Relaxed structures from a DFT study of these cases:
- an O vacancy with added H near the interface of amorphous Al2O3 on bixbyite In2O3(001)
- an O vacancy near the interface of amorphous Al2O3 on bixbyite In2O3(001)

They can include metastable forms and reference structures, such as a clean host or a free molecule. Learned potentials proposed many of the starting structures, and made any amorphous part.

A periodic cell (Al44HIn48O137, charge +3), relaxed in r2SCAN:
230
Lattice="10.1571 0 0 0 10.1571 0 0 0 26.5713" pbc="T T T"
O 9.582 3.232 0.005
O 8.817 6.354 0.004
O 6.503 4.052 0.103
O 1.957 4.515 0.265
O 3.87 9.488 0.317
In 2.682 7.786 0.947
In 7.864 2.696 1.12
In 0.084 4.956 1.103
In 7.609 7.769 1.144
In 0.214 9.85 1.059
In 5.286 0.573 1.231
In 2.705 2.788 1.224
In 5.361 5.438 1.273
O 9.31 1.245 2.089
O 1.208 6.448 2.125
O 6.304 9.103 2.127
O 4.203 4.033 2.218
O 4.007 6.798 2.328
O 1.718 9.177 2.398
O 3.656 1.337 2.528
O 8.732 4.13 2.487
O 6.8 6.348 2.528
O 9.077 8.668 2.462
O 6.5 1.74 2.613
O 1.367 3.634 2.674
In 7.82 0.121 3.314
In 2.658 5.246 3.298
In 0.475 7.759 3.634
In 4.911 2.67 3.747
In 9.973 2.666 3.67
In 5.514 7.76 3.656
In 2.66 0.148 3.973
In 7.784 5.216 4.053
O 1.34 1.687 4.827
O 6.434 3.665 4.828
O 9.104 6.801 4.798
O 3.998 8.717 4.758
O 8.739 1.252 4.872
O 3.646 4.129 4.899
O 1.725 6.344 4.87
O 6.788 9.184 4.853
O 6.309 6.429 5.235
O 1.244 9.097 5.205
O 4.094 1.323 5.268
O 9.195 4.013 5.257
In 0.149 0.477 6.206
In 2.675 2.684 6.196
In 7.773 2.676 6.208
In 5.212 4.884 6.212
In 0.153 5.564 6.186
In 2.664 7.765 6.191
In 7.746 7.763 6.185
In 5.222 9.95 6.185
O 6.332 1.337 7.18
O 1.246 4.017 7.192
O 4.092 6.42 7.19
O 9.178 9.102 7.189
O 8.719 6.336 7.549
O 1.714 1.258 7.593
O 6.782 4.092 7.564
O 1.333 6.79 7.633
O 6.415 8.729 7.628
O 3.641 9.187 7.555
O 9.102 1.707 7.653
O 4.011 3.633 7.662
In 7.751 0.14 8.37
In 2.668 5.209 8.363
In 0.499 2.667 8.743
In 5.555 2.667 8.729
In 9.936 7.75 8.71
In 4.855 7.775 8.714
In 2.679 0.143 9.1
In 7.747 5.217 9.062
O 6.374 6.786 9.838
O 6.778 1.223 9.94
O 9.114 3.636 9.892
O 3.607 6.326 9.94
O 1.305 8.719 9.851
O 4.024 1.719 9.959
O 1.73 4.101 9.955
O 8.706 9.201 9.977
O 6.342 4.019 10.316
O 9.158 6.416 10.325
O 1.261 1.337 10.394
O 4.082 9.107 10.354
In 7.759 2.65 11.217
In 0.171 4.888 11.226
In 5.152 5.532 11.209
In 2.627 7.713 11.223
In 7.702 7.774 11.211
In 5.208 0.506 11.302
In 2.696 2.701 11.32
In 0.126 9.923 11.265
O 4.116 4.034 12.304
O 6.278 9.111 12.316
O 9.185 1.279 12.357
O 1.19 6.385 12.351
O 6.692 6.378 12.536
O 8.779 4.065 12.649
O 1.679 9.095 12.571
O 6.442 1.785 12.654
O 1.358 3.665 12.704
O 3.939 6.814 12.711
O 9.028 8.616 12.77
O 3.637 1.287 12.882
In 7.703 0.08 13.439
In 2.623 5.291 13.559
In 10.023 2.668 13.715
In 5.446 7.704 13.8
In 4.904 2.751 13.887
In 7.717 5.274 13.901
In 0.428 7.751 13.875
In 2.698 10.025 14.079
O 6.655 3.735 14.965
O 3.611 4.163 14.985
O 4.28 9.124 14.996
O 1.335 1.949 15.147
O 1.896 6.877 15.083
O 6.912 8.869 15.067
O 0.851 9.586 15.109
O 8.63 0.92 15.199
H 1.114 0.986 15.196
O 8.963 6.412 15.182
O 5.923 1.343 15.253
O 6.286 6.328 15.303
O 9.15 3.351 15.649
Al 7.48 2.248 15.697
Al 5.617 9.895 15.85
Al 7.73 7.604 16.048
O 1.172 4.388 16.164
Al 9.749 10.101 16.239
Al 6.16 4.859 16.291
Al 9.605 5.099 16.528
Al 0.517 2.759 16.621
Al 2.951 4.443 16.619
Al 1.71 7.018 16.83
O 8.988 8.696 16.922
O 4.849 4.07 17.138
O 7.774 4.964 17.246
O 0.282 1.125 17.44
O 7.276 2.188 17.448
O 0.123 6.463 17.436
O 2.926 5.978 17.597
O 6.879 7.38 17.569
O 5.722 9.896 17.582
O 1.479 8.498 17.856
O 2.511 3.194 18.073
O 9.851 3.742 18.144
Al 9.882 7.971 18.408
Al 8.049 3.395 18.538
Al 6.568 0.964 18.644
Al 4.271 3.275 18.57
Al 7.471 6.149 18.742
Al 5.911 8.368 18.753
O 4.152 8.006 18.93
Al 0.738 0.716 19.169
Al 2.596 8.745 19.236
Al 1.159 3.673 19.279
O 5.03 1.869 19.352
Al 3.361 6.242 19.402
O 9.8 9.488 19.547
O 2.473 0.327 19.58
O 7.119 4.523 19.558
O 4.343 4.647 19.633
O 8.895 6.925 19.573
O 6.946 9.655 19.65
O 7.729 2.008 19.798
O 6.278 6.923 19.824
O 0.406 2.223 20.067
O 1.932 4.93 20.2
O 2.055 7.363 20.197
Al 8.384 9.609 20.707
Al 3.946 1.024 20.751
Al 5.937 5.5 20.8
Al 6.458 2.611 21
O 4.215 6.288 21.251
O 3.103 2.505 21.412
Al 3.682 4.272 21.379
Al 8.601 6.716 21.37
Al 9.281 2.326 21.451
Al 1.681 6.209 21.629
O 5.571 1.226 21.706
O 5.461 3.966 21.712
O 3.71 9.545 21.715
O 9.161 0.578 21.882
O 7.324 5.679 21.928
O 7.968 8.322 21.864
O 10.101 6.085 22.036
O 7.783 2.987 22.081
Al 3.984 7.773 22.223
O 0.158 3.417 22.388
O 2.491 4.689 22.638
Al 1.818 2.89 22.77
O 2.376 7.417 22.823
O 1.469 1.015 22.884
Al 2.904 0.038 23.168
Al 7.037 4.225 23.182
Al 10.129 0.129 23.36
Al 6.964 8.27 23.394
Al 5.739 1.174 23.479
Al 10.037 4.919 23.453
O 5.241 7.731 23.471
O 0.091 8.632 23.928
O 6.914 10.016 23.966
O 4.091 0.972 24.062
O 6.188 2.731 24.134
O 8.506 4.641 24.231
O 6.159 5.359 24.224
O 1.551 3.25 24.534
O 7.97 7.347 24.465
Al 1.758 7.74 24.535
O 0.879 5.938 24.568
O 2.513 9.378 24.617
O 9.462 1.113 24.718
Al 4.852 6.339 24.912
Al 2.333 4.929 25.18
O 4.101 4.581 25.264
Al 7.521 5.769 25.332
Al 7.934 0.372 25.373
O 3.152 6.822 25.421
Al 9.467 7.789 25.395
Al 0.445 2.289 25.556
Al 5.285 3.287 25.559
Al 3.229 0.497 25.73
O 6.029 6.743 26.303
O 0.902 8.109 26.296
O 8.628 9.173 26.298
O 4.229 2.02 26.402
O 1.594 1.204 26.47
O 6.932 1.194 26.494

A periodic cell (Al44HIn48O137, charge +3), relaxed in r2SCAN:
230
Lattice="10.1571 0 0 0 10.1571 0 0 0 26.5713" pbc="T T T"
O 8.804 6.34 0.008
O 6.519 4.063 0.088
O 1.951 4.515 0.276
O 3.872 9.472 0.311
In 2.674 7.78 0.955
In 7.865 2.691 1.114
In 0.078 4.953 1.106
In 7.6 7.76 1.149
In 0.207 9.84 1.06
In 5.281 0.564 1.23
In 2.7 2.782 1.226
In 5.353 5.428 1.275
O 9.303 1.241 2.074
O 1.202 6.446 2.124
O 6.297 9.096 2.123
O 4.201 4.02 2.212
O 3.999 6.788 2.327
O 1.714 9.171 2.393
O 3.654 1.327 2.521
O 8.727 4.124 2.481
O 6.793 6.339 2.526
O 9.071 8.664 2.458
O 6.496 1.736 2.601
O 1.361 3.631 2.672
In 7.814 0.117 3.305
In 2.651 5.24 3.296
In 0.469 7.754 3.633
In 4.908 2.661 3.742
In 9.967 2.662 3.664
In 5.508 7.752 3.654
In 2.656 0.143 3.968
In 7.779 5.21 4.05
O 3.992 8.71 4.748
O 1.335 1.683 4.809
O 6.429 3.662 4.811
O 9.099 6.793 4.785
O 6.782 9.18 4.839
O 8.732 1.251 4.853
O 3.642 4.123 4.887
O 1.718 6.335 4.867
O 6.303 6.424 5.227
O 1.243 9.09 5.192
O 4.087 1.318 5.258
O 9.194 4.01 5.252
In 0.142 0.471 6.186
In 2.668 2.684 6.184
In 7.764 2.673 6.196
In 5.202 4.88 6.203
In 0.148 5.564 6.185
In 2.658 7.755 6.184
In 7.743 7.76 6.171
In 5.216 9.943 6.171
O 6.322 1.334 7.155
O 1.249 4.024 7.191
O 4.083 6.412 7.182
O 9.177 9.094 7.158
O 6.77 4.093 7.537
O 8.716 6.34 7.53
O 3.635 9.175 7.537
O 1.707 1.252 7.557
O 9.095 1.696 7.625
O 1.33 6.793 7.635
O 6.402 8.721 7.607
O 3.995 3.635 7.652
In 7.741 0.133 8.343
In 2.663 5.21 8.383
In 0.486 2.669 8.706
In 5.54 2.662 8.709
In 4.851 7.763 8.7
In 9.933 7.755 8.705
In 7.742 5.226 9.032
In 2.679 0.132 9.064
O 9.101 3.652 9.809
O 6.387 6.801 9.83
O 6.766 1.22 9.91
O 4.014 1.692 9.915
O 3.61 6.332 9.941
O 1.311 8.714 9.882
O 8.694 9.187 9.917
O 1.707 4.103 9.984
O 1.258 1.323 10.313
O 6.33 4.026 10.267
O 9.168 6.429 10.311
O 4.086 9.092 10.333
In 7.755 2.676 11.162
In 0.113 4.862 11.214
In 5.208 5.557 11.203
In 2.65 7.742 11.24
In 7.71 7.777 11.217
In 0.104 9.966 11.216
In 5.215 0.476 11.269
In 2.656 2.633 11.284
O 9.184 1.357 12.224
O 4.106 4.007 12.173
O 6.289 9.108 12.348
O 1.181 6.364 12.37
O 8.681 4.147 12.544
O 6.445 1.775 12.604
O 6.774 6.353 12.574
O 9.066 8.759 12.639
O 1.304 3.535 12.747
O 3.969 6.794 12.675
O 1.658 9.124 12.661
O 3.659 1.236 12.793
In 7.749 0.145 13.392
In 2.671 5.17 13.36
In 4.955 2.733 13.743
In 9.798 2.784 13.761
In 5.518 7.639 13.811
In 0.353 7.734 13.757
In 7.878 5.347 14.082
In 2.776 10.033 14.13
O 3.505 3.861 14.813
O 8.623 1.396 14.919
O 8.917 7.01 14.926
H 2.682 2.421 15.012
O 6.627 3.671 14.979
O 4.292 8.969 15.023
O 6.988 9.031 15.135
O 2.286 6.224 15.236
O 5.698 1.297 15.27
O 9.328 4.218 15.268
O 6.141 6.223 15.271
O 2.277 1.596 15.441
O 1.297 8.826 15.419
Al 7.213 2.133 15.668
Al 5.56 9.834 15.87
Al 7.977 7.936 16.121
Al 6.134 4.806 16.278
Al 3.054 4.869 16.263
O 1.468 3.973 16.51
Al 1.804 7.153 16.675
Al 10.017 4.779 16.781
Al 0.508 9.618 16.765
Al 1.692 2.305 16.97
O 4.667 4.146 17.053
O 9.187 8.811 17.136
O 7.608 4.851 17.337
O 0.233 6.453 17.303
O 7.259 2.126 17.418
O 7.035 7.441 17.531
O 0.697 0.992 17.609
O 2.926 6.1 17.641
O 5.688 9.868 17.604
O 1.503 8.563 17.921
O 9.773 3.844 18.358
O 2.5 2.819 18.478
Al 4.236 3.308 18.549
Al 7.997 3.353 18.54
Al 9.942 7.809 18.567
Al 6.571 0.927 18.66
Al 7.447 6.075 18.671
Al 5.94 8.34 18.724
O 4.166 8.031 18.992
O 5.056 1.913 19.335
Al 0.778 0.669 19.446
Al 1.09 3.617 19.432
Al 3.348 6.248 19.409
Al 2.641 8.743 19.366
O 6.988 4.345 19.648
O 4.301 4.655 19.635
O 8.895 6.759 19.574
O 2.505 0.294 19.733
O 6.242 6.823 19.706
O 9.861 9.395 19.702
O 6.954 9.601 19.65
O 7.744 1.926 19.777
O 0.343 2.182 20.206
O 1.959 7.334 20.164
O 1.916 4.899 20.262
Al 3.987 1.055 20.785
Al 5.883 5.478 20.784
Al 8.355 9.614 20.753
Al 6.459 2.712 20.89
O 4.182 6.325 21.234
Al 3.639 4.255 21.395
Al 8.572 6.675 21.385
O 3.09 2.492 21.471
Al 9.242 2.312 21.56
O 5.598 1.278 21.672
O 5.402 3.984 21.747
Al 1.664 6.189 21.668
O 3.753 9.527 21.748
O 7.263 5.684 21.915
O 7.937 8.287 21.857
O 9.118 0.561 21.953
O 7.744 3.016 22.059
O 10.076 6.066 22.055
Al 3.986 7.769 22.267
O 0.144 3.398 22.477
O 2.482 4.692 22.682
Al 1.819 2.871 22.822
O 2.356 7.424 22.821
O 1.456 0.984 22.88
Al 2.908 0.031 23.174
Al 6.976 4.225 23.177
Al 10.132 0.1 23.396
Al 5.746 1.189 23.447
Al 6.953 8.256 23.41
Al 9.995 4.92 23.483
O 5.232 7.722 23.507
O 0.079 8.599 23.937
O 6.911 10.014 23.953
O 4.102 0.962 24.054
O 6.178 2.734 24.136
O 8.46 4.632 24.228
O 6.129 5.363 24.228
O 7.958 7.325 24.471
Al 1.742 7.736 24.549
O 1.606 3.196 24.58
O 0.865 5.911 24.582
O 2.498 9.378 24.622
O 9.468 1.094 24.742
Al 4.838 6.338 24.935
Al 2.334 4.912 25.188
O 4.103 4.579 25.313
Al 7.921 0.362 25.374
Al 7.49 5.743 25.351
O 3.134 6.814 25.414
Al 9.448 7.766 25.409
Al 0.455 2.269 25.58
Al 5.285 3.276 25.57
Al 3.233 0.491 25.734
O 6.017 6.742 26.315
O 0.89 8.095 26.298
O 8.611 9.159 26.296
O 4.225 2.009 26.402
O 1.593 1.181 26.494
O 6.921 1.197 26.485
O 9.582 3.233 26.566

A periodic cell (Al44HIn48O137, charge +3), relaxed in r2SCAN:
230
Lattice="10.1571 0 0 0 10.1571 0 0 0 26.5713" pbc="T T T"
O 6.544 4.082 0.076
O 1.97 4.542 0.279
O 3.886 9.477 0.308
In 2.679 7.789 0.947
In 7.886 2.708 1.1
In 0.089 4.971 1.087
In 7.607 7.768 1.142
In 0.217 9.85 1.057
In 5.294 0.576 1.225
In 2.713 2.796 1.22
In 5.351 5.438 1.25
O 9.314 1.255 2.073
O 1.205 6.455 2.124
O 6.308 9.107 2.12
O 4.216 4.032 2.211
O 4.005 6.797 2.317
O 1.722 9.178 2.394
O 3.666 1.338 2.522
O 8.743 4.137 2.471
O 6.794 6.345 2.516
O 9.077 8.675 2.456
O 6.51 1.751 2.596
O 1.376 3.637 2.669
In 7.823 0.13 3.299
In 2.66 5.249 3.286
In 0.476 7.765 3.628
In 5.516 7.759 3.643
In 4.919 2.671 3.737
In 9.978 2.673 3.657
In 2.666 0.153 3.963
In 7.786 5.219 4.038
O 4.002 8.72 4.741
O 1.344 1.693 4.809
O 6.439 3.67 4.814
O 9.106 6.803 4.783
O 6.791 9.191 4.836
O 8.741 1.261 4.855
O 3.65 4.133 4.886
O 1.727 6.342 4.862
O 9.2 4.019 5.246
O 6.313 6.433 5.223
O 1.25 9.1 5.191
O 4.099 1.329 5.26
In 0.149 0.482 6.183
In 2.676 2.694 6.181
In 7.774 2.682 6.194
In 5.211 4.888 6.199
In 0.156 5.571 6.175
In 2.667 7.763 6.172
In 7.751 7.771 6.165
In 5.228 9.953 6.165
O 6.335 1.341 7.168
O 1.25 4.03 7.192
O 4.09 6.42 7.171
O 9.182 9.108 7.159
O 6.78 4.099 7.546
O 8.725 6.346 7.53
O 3.646 9.182 7.525
O 1.71 1.265 7.557
O 9.098 1.712 7.636
O 1.336 6.801 7.625
O 6.414 8.732 7.606
O 4.005 3.643 7.657
In 7.748 0.144 8.355
In 2.666 5.219 8.372
In 0.488 2.678 8.714
In 5.554 2.668 8.712
In 4.861 7.77 8.685
In 9.939 7.762 8.694
In 2.691 0.14 9.048
In 7.755 5.232 9.034
O 6.396 6.806 9.822
O 6.775 1.23 9.943
O 4.034 1.685 9.902
O 9.105 3.658 9.859
O 3.61 6.348 9.92
O 1.323 8.722 9.861
O 8.707 9.188 9.918
O 1.706 4.11 9.98
O 1.27 1.326 10.312
O 6.353 4.03 10.286
O 9.171 6.434 10.315
O 4.099 9.099 10.319
In 7.746 2.688 11.201
In 0.124 4.88 11.22
In 5.202 5.57 11.172
In 2.658 7.765 11.227
In 7.72 7.786 11.217
In 0.13 9.951 11.211
In 5.215 0.468 11.281
In 2.678 2.634 11.254
O 4.108 4.005 12.114
O 9.191 1.361 12.176
O 1.205 6.368 12.333
O 6.314 9.105 12.343
O 6.77 6.345 12.559
O 3.98 6.814 12.637
O 6.439 1.759 12.678
O 8.745 4.147 12.668
O 9.088 8.759 12.651
O 1.671 9.139 12.659
O 3.65 1.239 12.786
O 1.367 3.548 12.755
In 2.715 5.207 13.345
In 7.786 0.169 13.379
In 9.941 2.702 13.702
In 4.917 2.763 13.722
In 5.518 7.625 13.793
In 0.38 7.696 13.754
In 7.795 5.349 14.108
In 2.764 10.058 14.166
O 3.748 4.115 14.784
O 8.762 1.39 14.874
O 8.865 6.992 14.896
O 6.627 3.578 15.021
O 4.332 8.946 14.96
O 7.01 9.208 15.12
O 2.108 6.091 15.217
O 6.067 6.157 15.258
O 1.347 8.585 15.419
O 5.041 1.369 15.453
O 9.174 3.938 15.536
O 1.791 0.971 15.717
Al 7.924 2.62 15.786
Al 5.517 9.859 15.864
Al 8.098 8.127 16.051
H 5.076 2.009 16.177
Al 3.016 4.821 16.243
Al 6.008 4.735 16.274
O 1.473 3.839 16.429
Al 1.759 7.162 16.607
Al 0.738 9.812 16.626
Al 10.106 4.736 16.848
Al 1.641 2.186 17.002
O 9.345 8.956 16.994
O 4.608 3.978 17.079
O 0.2 6.448 17.282
O 7.341 2.121 17.371
O 7.46 4.83 17.391
O 7.134 7.6 17.419
O 2.922 6.085 17.587
O 5.684 9.884 17.576
O 0.538 1.052 17.799
O 1.536 8.606 17.893
O 9.747 3.879 18.42
O 2.445 2.809 18.498
Al 7.542 6.234 18.472
Al 9.951 7.957 18.481
Al 6.58 0.9 18.645
Al 4.179 3.251 18.616
Al 7.975 3.317 18.617
Al 5.928 8.341 18.665
O 4.17 8.047 18.949
O 5.012 1.827 19.309
Al 2.641 8.761 19.334
Al 3.37 6.263 19.378
Al 0.728 0.681 19.529
Al 1.075 3.599 19.489
O 6.218 6.702 19.482
O 8.902 6.845 19.494
O 6.911 9.55 19.633
O 6.862 4.105 19.716
O 4.269 4.634 19.651
O 9.822 9.397 19.73
O 2.472 0.292 19.778
O 7.743 1.799 19.774
O 2.005 7.339 20.148
O 0.331 2.208 20.315
O 1.889 4.903 20.285
Al 5.908 5.418 20.676
Al 8.311 9.674 20.746
Al 3.992 1.041 20.787
Al 6.492 2.692 20.901
O 4.245 6.352 21.19
Al 8.579 6.721 21.316
Al 3.675 4.269 21.43
O 3.115 2.502 21.486
Al 1.667 6.207 21.64
O 5.611 1.28 21.678
Al 9.297 2.317 21.693
O 5.421 3.997 21.79
O 7.283 5.694 21.802
O 7.91 8.311 21.833
O 3.779 9.534 21.754
O 9.128 0.556 21.991
O 10.071 6.102 22.023
O 7.771 3.008 22.075
Al 4.009 7.771 22.244
O 0.178 3.426 22.585
O 2.519 4.711 22.705
O 2.375 7.427 22.804
O 1.473 0.99 22.881
Al 1.867 2.888 22.855
Al 6.947 4.257 23.133
Al 2.926 0.032 23.175
Al 0.006 0.084 23.409
Al 6.954 8.28 23.4
Al 5.755 1.206 23.452
Al 9.97 4.984 23.47
O 5.231 7.757 23.51
O 0.096 8.582 23.935
O 6.924 10.035 23.955
O 4.115 0.96 24.064
O 6.178 2.755 24.135
O 8.437 4.672 24.196
O 6.126 5.412 24.185
O 7.963 7.354 24.464
Al 1.753 7.736 24.536
O 1.717 3.158 24.622
O 0.878 5.907 24.574
O 2.494 9.387 24.623
O 9.5 1.093 24.748
Al 4.846 6.372 24.922
Al 2.363 4.911 25.182
Al 7.484 5.767 25.328
Al 7.939 0.377 25.37
O 4.14 4.607 25.356
O 3.141 6.825 25.401
Al 9.455 7.777 25.41
Al 0.493 2.272 25.577
Al 5.303 3.282 25.577
Al 3.242 0.497 25.733
O 6.028 6.761 26.304
O 0.897 8.098 26.3
O 8.623 9.174 26.297
O 4.24 2.017 26.407
O 1.606 1.178 26.514
O 6.938 1.214 26.481
O 9.607 3.246 26.544
O 8.808 6.352 26.566

A periodic cell (Al44HIn48O137, charge +3), relaxed in r2SCAN:
230
Lattice="10.1571 0 0 0 10.1571 0 0 0 26.5713" pbc="T T T"
O 6.551 4.089 0.075
O 1.984 4.545 0.293
O 3.897 9.483 0.315
In 2.691 7.793 0.951
In 7.896 2.716 1.099
In 0.098 4.979 1.085
In 7.615 7.772 1.144
In 0.227 9.852 1.059
In 5.305 0.581 1.227
In 2.722 2.796 1.227
In 5.359 5.442 1.251
O 9.323 1.259 2.069
O 1.215 6.459 2.127
O 6.317 9.111 2.122
O 4.226 4.035 2.213
O 4.016 6.8 2.323
O 1.732 9.181 2.397
O 3.678 1.34 2.525
O 8.755 4.143 2.468
O 6.804 6.348 2.515
O 9.087 8.678 2.458
O 6.521 1.756 2.596
O 1.387 3.64 2.676
In 7.832 0.134 3.297
In 2.67 5.252 3.286
In 0.488 7.769 3.629
In 5.526 7.763 3.644
In 4.93 2.674 3.737
In 9.988 2.676 3.654
In 2.676 0.156 3.963
In 7.797 5.223 4.035
O 4.014 8.722 4.745
O 8.752 1.264 4.849
O 1.354 1.695 4.808
O 6.45 3.677 4.807
O 9.117 6.805 4.78
O 6.803 9.194 4.836
O 3.662 4.138 4.887
O 1.74 6.347 4.864
O 9.212 4.023 5.243
O 6.322 6.438 5.221
O 1.264 9.102 5.193
O 4.108 1.332 5.259
In 0.161 0.484 6.178
In 2.687 2.697 6.178
In 7.784 2.686 6.185
In 5.222 4.893 6.196
In 0.169 5.574 6.172
In 2.681 7.766 6.175
In 7.762 7.772 6.162
In 5.236 9.954 6.163
O 6.341 1.346 7.153
O 1.265 4.037 7.187
O 4.104 6.423 7.183
O 9.197 9.107 7.152
O 6.79 4.103 7.531
O 8.739 6.351 7.526
O 3.656 9.186 7.535
O 1.723 1.267 7.556
O 9.11 1.71 7.621
O 1.354 6.803 7.627
O 6.423 8.732 7.604
O 4.011 3.647 7.654
In 7.759 0.146 8.333
In 2.679 5.223 8.376
In 0.498 2.686 8.7
In 5.558 2.67 8.699
In 4.873 7.775 8.694
In 9.961 7.765 8.69
In 7.769 5.23 9.022
In 2.693 0.144 9.056
O 9.116 3.662 9.819
O 6.408 6.805 9.825
O 6.787 1.228 9.912
O 4.027 1.706 9.918
O 3.627 6.347 9.94
O 1.333 8.723 9.88
O 8.714 9.194 9.902
O 1.714 4.122 9.979
O 1.274 1.337 10.308
O 6.347 4.031 10.255
O 9.206 6.432 10.304
O 4.102 9.106 10.331
In 7.762 2.696 11.172
In 0.129 4.863 11.234
In 5.217 5.551 11.179
In 2.675 7.754 11.244
In 7.753 7.77 11.191
In 0.113 9.98 11.194
In 5.228 0.489 11.253
In 2.66 2.662 11.271
O 9.201 1.374 12.216
O 4.106 4.018 12.153
O 6.308 9.104 12.322
O 1.228 6.367 12.372
O 6.835 6.302 12.538
O 6.419 1.789 12.6
O 8.699 4.143 12.567
O 9.081 8.772 12.625
O 1.65 9.145 12.646
O 4.01 6.828 12.689
O 3.652 1.247 12.807
O 1.317 3.537 12.765
In 7.759 0.177 13.34
In 2.708 5.178 13.395
In 5.651 7.585 13.734
In 0.371 7.722 13.745
In 4.918 2.752 13.761
In 9.815 2.787 13.794
In 2.609 0.04 14.102
In 7.866 5.314 14.123
O 3.616 3.959 14.828
O 8.571 1.405 14.893
O 8.882 7.036 14.854
O 6.607 3.656 15.011
O 4.215 8.962 15.031
O 6.943 9.019 15.063
O 5.65 1.268 15.253
O 9.297 4.215 15.297
O 2.345 6.207 15.276
O 6.067 6.199 15.277
H 3.696 8.238 15.42
O 1.373 8.604 15.436
O 1.752 1.01 15.719
Al 7.175 2.115 15.679
Al 5.588 9.829 15.87
Al 8.109 8.079 16.049
Al 3.044 4.825 16.296
Al 6.072 4.784 16.303
O 1.448 3.9 16.449
Al 0.732 9.822 16.649
Al 1.708 7.13 16.681
Al 10.025 4.749 16.798
Al 1.606 2.243 17.002
O 9.325 8.989 16.973
O 4.638 4.118 17.113
O 0.125 6.468 17.262
O 7.209 2.078 17.429
O 7.543 4.836 17.387
O 7.173 7.589 17.449
O 5.643 9.822 17.574
O 2.831 6.059 17.68
O 0.555 1.062 17.81
O 1.502 8.598 17.924
O 9.741 3.841 18.377
O 2.462 2.833 18.478
Al 7.583 6.22 18.496
Al 9.896 8.003 18.49
Al 4.209 3.259 18.595
Al 7.973 3.273 18.563
Al 6.504 0.868 18.676
Al 5.907 8.293 18.682
O 4.148 8.021 18.956
O 4.974 1.801 19.314
Al 3.305 6.218 19.437
Al 2.631 8.751 19.367
Al 0.72 0.698 19.542
Al 1.074 3.624 19.458
O 6.213 6.653 19.459
O 8.914 6.86 19.524
O 6.858 4.049 19.69
O 4.261 4.601 19.691
O 9.777 9.436 19.719
O 6.848 9.518 19.651
O 2.457 0.288 19.796
O 7.74 1.722 19.798
O 1.999 7.357 20.214
O 0.342 2.238 20.317
O 1.868 4.931 20.274
Al 5.91 5.389 20.663
Al 8.266 9.738 20.74
Al 3.986 1.038 20.797
Al 6.519 2.671 20.908
O 4.252 6.338 21.206
Al 8.582 6.749 21.341
O 3.126 2.494 21.516
Al 3.705 4.247 21.463
O 5.618 1.273 21.684
Al 9.321 2.329 21.706
Al 1.663 6.205 21.675
O 5.45 3.983 21.804
O 7.29 5.693 21.78
O 7.904 8.343 21.835
O 3.779 9.53 21.761
O 9.14 0.57 22
O 7.791 3.015 22.076
O 10.067 6.11 22.053
Al 4.013 7.764 22.249
O 0.189 3.428 22.615
O 2.522 4.707 22.703
O 2.39 7.417 22.837
O 1.478 0.988 22.892
Al 1.875 2.884 22.871
Al 6.952 4.263 23.13
Al 2.931 0.027 23.185
Al 0.01 0.084 23.413
Al 6.955 8.295 23.404
Al 5.758 1.209 23.46
Al 9.971 4.986 23.489
O 5.233 7.768 23.519
O 0.104 8.582 23.941
O 6.929 10.044 23.965
O 4.121 0.959 24.071
O 6.186 2.758 24.138
O 8.434 4.675 24.203
O 6.129 5.422 24.179
O 7.966 7.36 24.459
O 1.74 3.153 24.638
O 0.89 5.898 24.59
Al 1.762 7.739 24.556
O 2.498 9.392 24.638
O 9.511 1.093 24.758
Al 4.851 6.381 24.924
Al 2.372 4.908 25.197
Al 7.483 5.774 25.328
Al 7.946 0.384 25.376
O 4.149 4.613 25.355
O 3.15 6.832 25.426
Al 9.456 7.784 25.412
Al 0.505 2.272 25.583
Al 5.31 3.287 25.579
Al 3.251 0.501 25.741
O 6.036 6.766 26.305
O 0.899 8.099 26.307
O 8.626 9.177 26.301
O 4.249 2.022 26.411
O 1.615 1.18 26.526
O 6.946 1.223 26.484
O 9.619 3.254 26.542
O 8.813 6.357 26.564
